Relaxed structures from a DFT study of the reaction N-H* + Hf(NMe2)4 → N-Hf(NMe2)3* + HNMe2 (first ligand exchange) on AlN(10-10), with one NH2 on each top Al and one H on each top N

They can include metastable forms and reference structures, such as a clean host or a free molecule. Learned potentials proposed many of the starting structures, and made any amorphous part.

A slab (Al48H36N60), relaxed in r2SCAN+rVV10 with the first 72 atoms held:
144
Lattice="10.556 0 0 -4.6852 8.7729 0 0 0 32.5" pbc="T T F"
H 1.182 0.505 6
H 3.919 1.971 6
H 6.657 3.428 6
H -1.161 4.895 6
H 1.577 6.352 6
H 4.315 7.818 6
H 2.739 0.37 6.476
H 5.476 1.83 6.475
H 8.215 3.294 6.476
H 0.396 4.754 6.476
H 3.135 6.218 6.476
H 5.872 7.679 6.476
N 1.778 0.233 6.77
N 4.515 1.695 6.77
N 7.253 3.156 6.771
N -0.566 4.62 6.77
N 2.173 6.081 6.771
N 4.91 7.544 6.77
H 8.093 1.277 7.665
H 0.274 2.738 7.665
H 3.012 4.201 7.665
H 5.75 5.662 7.665
H -2.068 7.125 7.665
H 0.67 8.586 7.665
Al 1.391 0.721 8.49
Al 4.128 2.183 8.49
Al 6.866 3.645 8.49
Al -0.952 5.107 8.49
Al 1.786 6.569 8.49
Al 4.524 8.031 8.49
N 8.298 0.921 8.607
N 0.48 2.384 8.607
N 3.218 3.846 8.607
N 5.956 5.308 8.607
N -1.863 6.77 8.607
N 0.875 8.232 8.607
N 3.023 0.95 9.423
N 5.761 2.412 9.423
N -2.057 3.875 9.423
N 0.681 5.337 9.423
N 3.418 6.799 9.423
N -4.4 8.261 9.423
Al 6.633 0.752 9.457
Al 9.371 2.214 9.457
Al 1.553 3.676 9.457
Al 4.29 5.138 9.457
Al 7.028 6.6 9.457
Al -0.79 8.062 9.457
Al 0.003 0.001 11.213
N 6.924 0.212 11.232
Al 2.741 1.463 11.213
N -0.894 1.674 11.232
Al 5.479 2.925 11.213
N 1.843 3.136 11.232
Al -2.339 4.387 11.213
N 4.581 4.598 11.232
Al 0.398 5.849 11.213
N -3.237 6.06 11.232
Al 3.136 7.311 11.213
N -0.499 7.522 11.232
Al 5.278 0.001 12.131
N 1.648 0.213 12.116
Al 8.016 1.463 12.131
N 4.386 1.676 12.116
Al 0.198 2.925 12.131
N 7.124 3.138 12.116
Al 2.936 4.387 12.131
N -0.694 4.6 12.116
Al 5.673 5.849 12.131
N 2.043 6.062 12.116
Al -2.145 7.311 12.131
N 4.781 7.524 12.116
Al 1.369 0.732 13.905
N 8.295 0.944 13.92
Al 4.107 2.194 13.905
N 0.477 2.406 13.92
Al 6.845 3.656 13.906
N 3.215 3.869 13.92
Al -0.974 5.118 13.905
N 5.953 5.331 13.919
Al 1.764 6.58 13.905
N -1.866 6.793 13.919
Al 4.502 8.042 13.905
N 0.872 8.255 13.919
Al 6.65 0.732 14.822
N 3.015 0.943 14.804
Al -1.168 2.194 14.822
N 5.753 2.405 14.805
Al 1.569 3.656 14.822
N -2.065 3.867 14.804
Al 4.308 5.118 14.822
N 0.672 5.329 14.804
Al -3.511 6.58 14.822
N 3.41 6.791 14.804
Al -0.773 8.043 14.822
N -4.408 8.253 14.804
Al 10.542 0.022 16.578
N 6.931 0.219 16.611
Al 2.724 1.484 16.579
N -0.887 1.682 16.611
Al 5.461 2.945 16.579
N 1.851 3.144 16.611
Al 8.2 4.407 16.579
N 4.59 4.606 16.612
Al 0.381 5.869 16.579
N -3.229 6.067 16.611
Al 3.119 7.332 16.579
N -0.491 7.529 16.611
N 1.651 0.191 17.425
N 4.388 1.652 17.429
N 7.126 3.115 17.428
N -0.691 4.577 17.43
N 2.046 6.04 17.428
N 4.785 7.502 17.428
Al 8.036 1.452 17.544
Al 0.218 2.914 17.545
Al 2.956 4.377 17.544
Al 5.695 5.838 17.544
Al -2.125 7.302 17.542
Al 0.614 8.762 17.545
H 1.445 0.545 18.368
H 4.181 2.005 18.372
H 6.919 3.472 18.37
H -0.898 4.935 18.371
H 1.84 6.399 18.369
H 4.58 7.858 18.37
N 8.417 0.967 19.266
N 0.608 2.419 19.263
N 3.332 3.895 19.268
N 6.084 5.344 19.262
N -1.74 6.819 19.263
N 1.005 8.266 19.262
H 9.379 1.1 19.562
H 1.569 2.565 19.557
H 4.294 4.026 19.564
H 7.045 5.486 19.557
H -0.778 6.948 19.559
H 1.966 8.411 19.557
H 7.821 1.25 20.032
H 0.011 2.68 20.036
H 2.737 4.187 20.032
H 5.487 5.612 20.034
H -2.336 7.087 20.033
H 0.407 8.533 20.032

A molecule (C8H24HfN4), relaxed in r2SCAN+rVV10:
37
C8H24HfN4
Hf -0.007 -0.004 -0.003
C -1.903 0.084 -2.31
N -1.834 0.219 -0.869
C -3.133 0.452 -0.281
H -2.56 -0.745 -2.614
H -2.283 0.997 -2.791
H -0.91 -0.118 -2.729
H -3.592 1.376 -0.663
H -3.051 0.54 0.804
H -3.832 -0.369 -0.499
C 2.266 -1.846 -1.19
N 0.907 -1.67 -0.732
C 0.12 -2.876 -0.89
H 2.304 -2.125 -2.255
H 2.835 -0.922 -1.068
H 2.783 -2.64 -0.631
H -0.911 -2.714 -0.556
H 0.529 -3.711 -0.303
H 0.078 -3.204 -1.94
C 0.908 2.697 -1.35
N 1.137 1.632 -0.401
C 2.324 1.864 0.397
H 0.004 2.503 -1.933
H 1.748 2.803 -2.053
H 0.78 3.669 -0.85
H 2.464 1.061 1.129
H 3.232 1.908 -0.223
H 2.265 2.81 0.956
C -0.579 0.975 2.764
N -0.221 -0.209 2.009
C -0.003 -1.353 2.863
H -0.716 1.835 2.098
H -1.519 0.838 3.32
H 0.198 1.248 3.494
H 0.272 -2.226 2.268
H 0.804 -1.173 3.589
H -0.905 -1.606 3.441

A slab (Al48C8H60HfN64), relaxed in r2SCAN+rVV10 with the first 72 atoms held:
181
Lattice="10.556 0 0 -4.6852 8.7729 0 0 0 32.5" pbc="T T F"
H 1.182 0.505 6
H 3.919 1.971 6
H 6.657 3.428 6
H -1.161 4.895 6
H 1.577 6.352 6
H 4.315 7.818 6
H 2.739 0.37 6.476
H 5.476 1.83 6.475
H 8.215 3.294 6.476
H 0.396 4.754 6.476
H 3.135 6.218 6.476
H 5.872 7.679 6.476
N 1.778 0.233 6.77
N 4.515 1.695 6.77
N 7.253 3.156 6.771
N -0.566 4.62 6.77
N 2.173 6.081 6.771
N 4.91 7.544 6.77
H 8.093 1.277 7.665
H 0.274 2.738 7.665
H 3.012 4.201 7.665
H 5.75 5.662 7.665
H -2.068 7.125 7.665
H 0.67 8.586 7.665
Al 1.391 0.721 8.49
Al 4.128 2.183 8.49
Al 6.866 3.645 8.49
Al -0.952 5.107 8.49
Al 1.786 6.569 8.49
Al 4.524 8.031 8.49
N 8.298 0.921 8.607
N 0.48 2.384 8.607
N 3.218 3.846 8.607
N 5.956 5.308 8.607
N -1.863 6.77 8.607
N 0.875 8.232 8.607
N 3.023 0.95 9.423
N 5.761 2.412 9.423
N -2.057 3.875 9.423
N 0.681 5.337 9.423
N 3.418 6.799 9.423
N -4.4 8.261 9.423
Al 6.633 0.752 9.457
Al 9.371 2.214 9.457
Al 1.553 3.676 9.457
Al 4.29 5.138 9.457
Al 7.028 6.6 9.457
Al -0.79 8.062 9.457
Al 0.003 0.001 11.213
N 6.924 0.212 11.232
Al 2.741 1.463 11.213
N -0.894 1.674 11.232
Al 5.479 2.925 11.213
N 1.843 3.136 11.232
Al -2.339 4.387 11.213
N 4.581 4.598 11.232
Al 0.398 5.849 11.213
N -3.237 6.06 11.232
Al 3.136 7.311 11.213
N -0.499 7.522 11.232
Al 5.278 0.001 12.131
N 1.648 0.213 12.116
Al 8.016 1.463 12.131
N 4.386 1.676 12.116
Al 0.198 2.925 12.131
N 7.124 3.138 12.116
Al 2.936 4.387 12.131
N -0.694 4.6 12.116
Al 5.673 5.849 12.131
N 2.043 6.062 12.116
Al -2.145 7.311 12.131
N 4.781 7.524 12.116
Al 1.367 0.734 13.904
N 8.296 0.943 13.921
Al 4.109 2.193 13.905
N 0.47 2.406 13.922
Al 6.85 3.657 13.906
N 3.21 3.866 13.917
Al -0.973 5.117 13.91
N 5.953 5.331 13.914
Al 1.764 6.581 13.907
N -1.864 6.792 13.916
Al 4.504 8.043 13.906
N 0.874 8.256 13.92
Al 6.654 0.728 14.823
N 3.012 0.942 14.799
Al 9.383 2.192 14.832
N 5.762 2.401 14.798
Al 1.562 3.657 14.821
N -2.065 3.865 14.816
Al 4.306 5.117 14.81
N 0.673 5.334 14.811
Al -3.508 6.579 14.816
N 3.412 6.793 14.808
Al -0.774 8.043 14.819
N -4.407 8.256 14.808
Al -0.013 0.029 16.581
N 6.933 0.208 16.621
Al 2.724 1.494 16.57
N 9.649 1.677 16.632
Al 5.465 2.945 16.568
N 1.832 3.136 16.605
Al -2.349 4.404 16.598
N 4.588 4.595 16.586
Al 0.382 5.872 16.592
N -3.223 6.059 16.593
Al 3.126 7.323 16.586
N -0.492 7.535 16.61
N 1.657 0.201 17.424
N 4.387 1.667 17.395
N 7.126 3.109 17.446
N -0.684 4.58 17.448
N 2.058 6.032 17.431
N 4.807 7.491 17.423
Al 5.281 0.02 17.522
Al 2.959 4.351 17.531
Al 5.697 5.807 17.517
Al -2.129 7.29 17.533
Al 8.012 1.433 17.57
Al 0.213 2.912 17.563
H 4.192 2.076 18.328
H 1.478 0.465 18.394
H 6.939 3.365 18.421
H -0.865 4.988 18.379
H 1.912 6.289 18.411
H 4.67 7.767 18.396
N 3.288 3.771 19.212
N -1.876 6.732 19.245
N 0.39 2.441 19.318
N 5.928 5.406 19.252
N 0.846 8.504 19.323
N 8.154 0.953 19.38
H -2.647 6.132 19.539
H 3.494 8.716 19.536
H 1.634 7.887 19.569
H 9.054 1.304 19.725
H 1.219 2.019 19.713
H 4.008 4.264 19.725
H 6.045 4.504 19.706
H 0.052 8.023 19.732
H 2.52 3.577 19.838
H 8.39 3.682 19.823
H 0.013 3.049 20.035
H 5.777 6.094 19.974
H -1.689 7.347 20.025
H 3.521 0.951 20.155
C 8.102 3.617 20.881
H 1.978 5.57 20.879
N 6.793 3.003 21.055
H 4.254 6.234 21.052
C 3.36 0.969 21.234
N 2.642 7.574 21.183
H 4.72 7.951 21.193
Hf 6.557 0.893 21.271
H -2.429 4.643 21.267
H -1.64 3.074 21.387
H 0.709 6.722 21.351
H 2.662 0.153 21.504
H 2.824 1.908 21.463
C 1.761 6.459 21.498
C 3.994 7.193 21.52
H 4.873 3.599 21.715
H 6.121 4.841 21.899
N 4.597 0.887 21.971
C 5.924 3.764 21.966
H 1.855 6.124 22.546
H 4.153 7.056 22.601
H 6.042 3.493 23.024
N 7.484 1.012 23.13
H 8.143 3.022 23.236
C 4.273 1.049 23.381
H 3.758 2.007 23.562
H 2.264 7.801 23.624
H 3.595 0.254 23.728
C 8.069 2.128 23.846
H 5.168 1.03 23.995
C 2.756 8.669 24.059
H 9.081 1.88 24.203
H 3.762 8.371 24.391
H 7.481 2.385 24.743
H 6.886 0.166 24.972

A slab (Al48C8H60HfN64), relaxed in r2SCAN+rVV10 with the first 72 atoms held:
181
Lattice="10.556 0 0 -4.6852 8.7729 0 0 0 32.5" pbc="T T F"
H 1.182 0.505 6
H 3.919 1.971 6
H 6.657 3.428 6
H -1.161 4.895 6
H 1.577 6.352 6
H 4.315 7.818 6
H 2.739 0.37 6.476
H 5.476 1.83 6.475
H 8.215 3.294 6.476
H 0.396 4.754 6.476
H 3.135 6.218 6.476
H 5.872 7.679 6.476
N 1.778 0.233 6.77
N 4.515 1.695 6.77
N 7.253 3.156 6.771
N -0.566 4.62 6.77
N 2.173 6.081 6.771
N 4.91 7.544 6.77
H 8.093 1.277 7.665
H 0.274 2.738 7.665
H 3.012 4.201 7.665
H 5.75 5.662 7.665
H -2.068 7.125 7.665
H 0.67 8.586 7.665
Al 1.391 0.721 8.49
Al 4.128 2.183 8.49
Al 6.866 3.645 8.49
Al -0.952 5.107 8.49
Al 1.786 6.569 8.49
Al 4.524 8.031 8.49
N 8.298 0.921 8.607
N 0.48 2.384 8.607
N 3.218 3.846 8.607
N 5.956 5.308 8.607
N -1.863 6.77 8.607
N 0.875 8.232 8.607
N 3.023 0.95 9.423
N 5.761 2.412 9.423
N -2.057 3.875 9.423
N 0.681 5.337 9.423
N 3.418 6.799 9.423
N -4.4 8.261 9.423
Al 6.633 0.752 9.457
Al 9.371 2.214 9.457
Al 1.553 3.676 9.457
Al 4.29 5.138 9.457
Al 7.028 6.6 9.457
Al -0.79 8.062 9.457
Al 0.003 0.001 11.213
N 6.924 0.212 11.232
Al 2.741 1.463 11.213
N -0.894 1.674 11.232
Al 5.479 2.925 11.213
N 1.843 3.136 11.232
Al -2.339 4.387 11.213
N 4.581 4.598 11.232
Al 0.398 5.849 11.213
N -3.237 6.06 11.232
Al 3.136 7.311 11.213
N -0.499 7.522 11.232
Al 5.278 0.001 12.131
N 1.648 0.213 12.116
Al 8.016 1.463 12.131
N 4.386 1.676 12.116
Al 0.198 2.925 12.131
N 7.124 3.138 12.116
Al 2.936 4.387 12.131
N -0.694 4.6 12.116
Al 5.673 5.849 12.131
N 2.043 6.062 12.116
Al -2.145 7.311 12.131
N 4.781 7.524 12.116
Al 1.37 0.732 13.904
N 8.293 0.942 13.92
Al 4.108 2.194 13.906
N 0.475 2.406 13.917
Al 6.845 3.658 13.904
N 3.215 3.869 13.92
Al -0.973 5.118 13.907
N 5.952 5.332 13.919
Al 1.764 6.581 13.904
N -1.865 6.792 13.921
Al 4.504 8.042 13.906
N 0.871 8.255 13.92
Al 6.647 0.731 14.823
N 3.016 0.942 14.802
Al -1.17 2.193 14.82
N 5.756 2.406 14.805
Al 1.567 3.655 14.819
N 8.489 3.866 14.805
Al 4.308 5.118 14.822
N 0.674 5.332 14.805
Al -3.511 6.579 14.824
N 3.409 6.792 14.804
Al -0.773 8.043 14.824
N -4.405 8.254 14.803
Al -0.007 0.023 16.578
N 6.916 0.217 16.617
Al 2.727 1.479 16.578
N -0.89 1.679 16.605
Al 5.463 2.945 16.579
N 1.844 3.131 16.604
Al -2.352 4.41 16.581
N 4.594 4.601 16.61
Al 0.377 5.871 16.58
N -3.234 6.061 16.613
Al 3.121 7.335 16.577
N -0.493 7.535 16.619
N 1.66 0.189 17.43
N 4.393 1.659 17.427
N 7.131 3.114 17.437
N -0.689 4.577 17.42
N 2.056 6.029 17.418
N 4.787 7.507 17.418
Al 8.042 1.432 17.542
Al 0.21 2.917 17.538
Al 2.954 4.351 17.529
Al 5.683 5.847 17.545
Al 5.28 0.003 17.551
Al -2.127 7.285 17.556
H 4.556 7.89 18.348
H 1.448 0.516 18.379
H 4.164 2.063 18.35
H 6.987 3.386 18.411
H -0.874 4.985 18.353
H 1.91 6.317 18.387
N 8.393 0.868 19.236
N 3.326 3.801 19.228
N -1.787 6.686 19.245
N 0.497 2.427 19.268
N 5.866 5.554 19.328
N 0.871 8.327 19.351
H 0.478 7.4 19.515
H 1.879 8.225 19.487
H 9.337 1.067 19.556
H 1.438 2.408 19.634
H 4.141 4.291 19.594
H -2.611 6.225 19.621
H 6.269 4.789 19.848
H 2.618 3.85 19.948
H 7.772 0.962 20.039
H -0.107 2.753 20.012
H 5.586 6.263 19.992
H -1.443 7.288 19.992
H 3.283 1.234 20.348
H 5.41 2.354 20.303
H 3.301 6.317 20.368
H 7.032 3.06 20.51
H 0.945 5.098 20.466
H 1.81 0.263 20.551
C 6.175 2.602 21.044
C 2.656 0.725 21.087
C 3.094 6.558 21.425
C 0.969 5.429 21.52
H 3.607 7.501 21.65
H 2.221 1.501 21.742
H 5.758 3.388 21.699
N 1.684 6.668 21.702
N 6.601 1.438 21.774
H -0.074 5.534 21.836
N -1.273 8.519 21.826
H 3.574 5.766 22.026
Hf 0.782 8.477 21.985
H 8.582 2.1 22.112
H 1.414 4.607 22.106
H -2.882 7.185 22.157
C 7.69 1.767 22.672
C -2.136 7.773 22.72
H 7.973 0.901 23.273
H -1.555 7.083 23.336
H 7.423 2.581 23.364
H -2.694 8.436 23.399
N 0.886 8.367 24.022
H 4.594 1.459 24.086
H 1.848 6.543 24.333
C 5.004 0.702 24.764
C 1.429 7.368 24.909
H 4.187 0.376 25.426
H 5.755 1.2 25.397
H 0.661 6.961 25.587
H 2.225 7.78 25.551

A slab (Al48C8H60HfN64), relaxed in r2SCAN+rVV10 with the first 72 atoms held:
181
Lattice="10.556 0 0 -4.6852 8.7729 0 0 0 32.5" pbc="T T F"
H 1.182 0.505 6
H 3.919 1.971 6
H 6.657 3.428 6
H -1.161 4.895 6
H 1.577 6.352 6
H 4.315 7.818 6
H 2.739 0.37 6.476
H 5.476 1.83 6.475
H 8.215 3.294 6.476
H 0.396 4.754 6.476
H 3.135 6.218 6.476
H 5.872 7.679 6.476
N 1.778 0.233 6.77
N 4.515 1.695 6.77
N 7.253 3.156 6.771
N -0.566 4.62 6.77
N 2.173 6.081 6.771
N 4.91 7.544 6.77
H 8.093 1.277 7.665
H 0.274 2.738 7.665
H 3.012 4.201 7.665
H 5.75 5.662 7.665
H -2.068 7.125 7.665
H 0.67 8.586 7.665
Al 1.391 0.721 8.49
Al 4.128 2.183 8.49
Al 6.866 3.645 8.49
Al -0.952 5.107 8.49
Al 1.786 6.569 8.49
Al 4.524 8.031 8.49
N 8.298 0.921 8.607
N 0.48 2.384 8.607
N 3.218 3.846 8.607
N 5.956 5.308 8.607
N -1.863 6.77 8.607
N 0.875 8.232 8.607
N 3.023 0.95 9.423
N 5.761 2.412 9.423
N -2.057 3.875 9.423
N 0.681 5.337 9.423
N 3.418 6.799 9.423
N -4.4 8.261 9.423
Al 6.633 0.752 9.457
Al 9.371 2.214 9.457
Al 1.553 3.676 9.457
Al 4.29 5.138 9.457
Al 7.028 6.6 9.457
Al -0.79 8.062 9.457
Al 0.003 0.001 11.213
N 6.924 0.212 11.232
Al 2.741 1.463 11.213
N -0.894 1.674 11.232
Al 5.479 2.925 11.213
N 1.843 3.136 11.232
Al -2.339 4.387 11.213
N 4.581 4.598 11.232
Al 0.398 5.849 11.213
N -3.237 6.06 11.232
Al 3.136 7.311 11.213
N -0.499 7.522 11.232
Al 5.278 0.001 12.131
N 1.648 0.213 12.116
Al 8.016 1.463 12.131
N 4.386 1.676 12.116
Al 0.198 2.925 12.131
N 7.124 3.138 12.116
Al 2.936 4.387 12.131
N -0.694 4.6 12.116
Al 5.673 5.849 12.131
N 2.043 6.062 12.116
Al -2.145 7.311 12.131
N 4.781 7.524 12.116
Al 1.366 0.733 13.902
N 8.296 0.942 13.923
Al 4.108 2.192 13.905
N 0.47 2.406 13.924
Al 6.849 3.657 13.904
N 3.212 3.867 13.917
Al -0.973 5.116 13.91
N 5.955 5.333 13.915
Al 1.762 6.582 13.906
N -1.861 6.792 13.916
Al 4.502 8.043 13.906
N 0.873 8.257 13.922
Al 6.654 0.73 14.825
N 3.011 0.938 14.795
Al 9.382 2.191 14.837
N 5.761 2.403 14.795
Al 1.564 3.658 14.82
N -2.064 3.864 14.811
Al 4.306 5.12 14.809
N 0.674 5.335 14.814
Al -3.505 6.582 14.816
N 3.407 6.793 14.808
Al -0.773 8.04 14.823
N -4.409 8.257 14.805
Al -0.014 0.028 16.58
N 6.928 0.21 16.625
Al 2.71 1.486 16.564
N 9.647 1.678 16.64
Al 5.474 2.954 16.564
N 1.837 3.142 16.604
Al 8.204 4.396 16.592
N 4.595 4.606 16.586
Al 0.383 5.868 16.595
N -3.209 6.063 16.591
Al 3.116 7.326 16.584
N -0.484 7.531 16.619
N 1.653 0.187 17.427
N 4.374 1.682 17.371
N -0.686 4.574 17.439
N 4.792 7.491 17.402
Al 5.275 0.04 17.519
N 7.13 3.1 17.451
Al 2.973 4.352 17.528
Al 5.711 5.832 17.5
N 2.055 6.031 17.451
Al 8.011 1.431 17.59
Al 0.218 2.911 17.558
Al -2.122 7.293 17.55
H 4.184 2.036 18.319
H 1.447 0.529 18.374
H 6.878 3.447 18.39
H -0.906 4.932 18.378
H 1.934 6.307 18.43
H 4.706 7.756 18.383
N 3.383 3.822 19.214
N 6.127 5.417 19.191
N 0.568 2.388 19.27
N -1.752 6.789 19.262
N 0.805 8.68 19.337
N 8.229 0.871 19.382
H 4.34 3.942 19.531
H 7.091 5.367 19.484
H 3.432 8.632 19.46
H 1.535 2.408 19.573
H -0.821 6.842 19.65
H 9.177 1.063 19.712
H 1.38 7.905 19.695
H 8.486 3.497 19.792
H -0.098 8.593 19.792
H 2.78 3.967 20.012
H 5.543 5.47 20.008
H -2.407 6.935 20.017
H 0.009 2.69 20.057
H 3.788 1.63 20.496
H 3.883 5.964 20.58
H 1.458 5.607 20.831
C 8.256 3.559 20.865
H 4.609 7.543 20.969
H -2.283 4.625 21.125
N 6.991 2.937 21.188
C 3.816 6.838 21.245
N 2.512 7.446 21.162
Hf 6.731 0.848 21.347
H 2.851 0.451 21.45
H -1.439 3.111 21.393
C 3.606 1.257 21.506
C 1.512 6.463 21.537
H 0.516 6.914 21.591
H 6.284 4.842 21.812
H 5.098 3.534 21.915
C 6.155 3.776 22.045
N 4.825 0.827 22.145
H 3.128 2.084 22.061
H 4.063 6.47 22.256
H 1.708 6.013 22.528
N 7.842 0.826 23.101
H 6.375 3.67 23.119
H 8.355 2.871 23.246
C 4.55 0.472 23.524
H 2.783 7.571 23.556
H -0.894 8.447 23.588
C 8.439 1.946 23.805
H 5.449 0.123 24.028
H 9.507 1.765 24.008
C 3.309 8.434 23.957
H 4.156 1.331 24.091
H 4.367 8.163 24.097
H 7.96 2.102 24.785
H 2.905 8.635 24.962

A slab (Al48C8H60HfN64), relaxed in r2SCAN+rVV10 with the first 72 atoms held:
181
Lattice="10.556 0 0 -4.6852 8.7729 0 0 0 32.5" pbc="T T F"
H 1.182 0.505 6
H 3.92 1.971 6
H 6.657 3.428 6
H -1.161 4.895 6
H 1.577 6.352 6
H 4.315 7.818 6
H 2.739 0.37 6.476
H 5.476 1.83 6.475
H 8.215 3.294 6.476
H 0.396 4.754 6.476
H 3.135 6.218 6.476
H 5.872 7.679 6.476
N 1.778 0.233 6.77
N 4.515 1.695 6.77
N 7.253 3.156 6.77
N -0.566 4.62 6.77
N 2.173 6.081 6.771
N 4.91 7.544 6.77
H 8.093 1.277 7.665
H 0.274 2.738 7.665
H 3.012 4.201 7.665
H 5.75 5.662 7.665
H -2.068 7.125 7.665
H 0.67 8.586 7.665
Al 1.391 0.721 8.49
Al 4.128 2.183 8.49
Al 6.866 3.645 8.49
Al -0.952 5.107 8.49
Al 1.786 6.569 8.49
Al 4.524 8.031 8.49
N 8.298 0.921 8.608
N 0.48 2.384 8.607
N 3.218 3.846 8.607
N 5.956 5.308 8.607
N -1.863 6.77 8.607
N 0.875 8.232 8.607
N 3.023 0.95 9.423
N 5.761 2.412 9.423
N -2.057 3.875 9.423
N 0.681 5.337 9.423
N 3.418 6.799 9.423
N -4.4 8.261 9.423
Al 6.633 0.752 9.457
Al 9.371 2.214 9.457
Al 1.553 3.676 9.457
Al 4.29 5.138 9.457
Al 7.028 6.6 9.457
Al -0.79 8.062 9.457
Al 0.003 0.001 11.213
N 6.924 0.212 11.232
Al 2.741 1.463 11.213
N -0.894 1.674 11.232
Al 5.479 2.925 11.213
N 1.844 3.136 11.232
Al -2.339 4.387 11.213
N 4.581 4.598 11.232
Al 0.398 5.849 11.213
N -3.237 6.06 11.232
Al 3.136 7.311 11.213
N -0.499 7.522 11.232
Al 5.278 0.001 12.131
N 1.648 0.214 12.116
Al 8.016 1.463 12.131
N 4.386 1.676 12.116
Al 0.198 2.925 12.131
N 7.124 3.138 12.116
Al 2.936 4.387 12.131
N -0.694 4.6 12.116
Al 5.673 5.849 12.131
N 2.043 6.062 12.116
Al -2.145 7.311 12.131
N 4.781 7.524 12.116
Al 1.369 0.732 13.906
N 8.296 0.945 13.919
Al 4.107 2.194 13.905
N 0.477 2.407 13.92
Al 6.845 3.656 13.906
N 3.215 3.869 13.92
Al -0.974 5.118 13.905
N 5.952 5.33 13.92
Al 1.764 6.58 13.906
N -1.866 6.793 13.92
Al 4.502 8.043 13.905
N 0.872 8.255 13.92
Al 6.651 0.733 14.82
N 3.016 0.943 14.805
Al -1.168 2.195 14.823
N 5.752 2.405 14.805
Al 1.57 3.656 14.823
N -2.065 3.868 14.805
Al 4.308 5.118 14.823
N 0.672 5.328 14.805
Al -3.512 6.58 14.822
N 3.411 6.791 14.803
Al -0.774 8.043 14.821
N -4.408 8.254 14.804
Al 10.54 0.021 16.578
N 6.935 0.22 16.608
Al 2.726 1.484 16.581
N -0.887 1.682 16.612
Al 5.46 2.944 16.58
N 1.852 3.144 16.613
Al 8.2 4.408 16.581
N 4.587 4.604 16.614
Al 0.378 5.868 16.579
N -3.229 6.067 16.612
Al 3.122 7.332 16.577
N -0.493 7.528 16.61
N 1.649 0.194 17.423
N 4.393 1.645 17.434
N 7.124 3.117 17.425
N -0.691 4.576 17.434
N 2.045 6.043 17.424
N 4.787 7.497 17.428
Al 8.035 1.457 17.543
Al 0.219 2.912 17.547
Al 2.953 4.38 17.543
Al 5.696 5.834 17.548
Al -2.128 7.305 17.541
Al 0.618 8.752 17.538
H 1.444 0.541 18.369
H 4.183 2.014 18.371
H 6.92 3.467 18.37
H -0.896 4.94 18.374
H 1.84 6.394 18.367
H 4.577 7.869 18.365
N 8.44 0.981 19.254
N 0.604 2.412 19.267
N 3.339 3.9 19.261
N 6.091 5.328 19.263
N -1.759 6.833 19.265
N 1.017 8.239 19.259
H 7.057 5.459 19.548
H 1.995 8.391 19.499
H 9.399 1.123 19.552
H 1.566 2.541 19.562
H 4.292 4.054 19.572
H -0.817 7.023 19.591
H 0.013 2.699 20.036
H 2.724 4.09 20.04
H 5.509 5.604 20.043
H -2.389 7.087 20.016
H 0.484 8.673 20.011
H 7.838 1.117 20.055
H 3.172 1.028 20.462
H 5.448 2.251 20.531
H 0.95 5.722 20.591
H 4.331 7.541 20.651
H -0.569 4.9 20.926
H 3.012 6.391 20.889
C 0.365 5.251 21.389
C 3.714 7.043 21.415
C 3.305 0.906 21.55
C 5.413 2.051 21.614
H 0.915 4.363 21.746
H 2.772 0.001 21.85
N 4.7 0.827 21.927
H 2.808 1.767 22.026
H 6.447 2.004 21.972
H 4.38 6.4 22.016
H 4.938 2.927 22.085
H 9.214 0.727 22.157
N 3.023 8.011 22.238
N 0.101 6.186 22.463
Hf 1.026 7.996 22.697
C 8.644 0.133 22.89
H -1.765 5.344 22.996
C -0.792 5.597 23.444
H 4.692 8.355 23.499
H 8.122 0.828 23.553
H -0.378 4.666 23.861
H -0.967 6.287 24.271
H 4.451 1.352 24.744
N 0.939 8.4 24.678
H 2.157 6.703 24.944
C 4.992 0.691 25.421
C 1.677 7.493 25.534
H 5.73 1.294 25.974
H 2.471 8.011 26.093
H 4.279 0.3 26.163
H 1.023 7 26.269
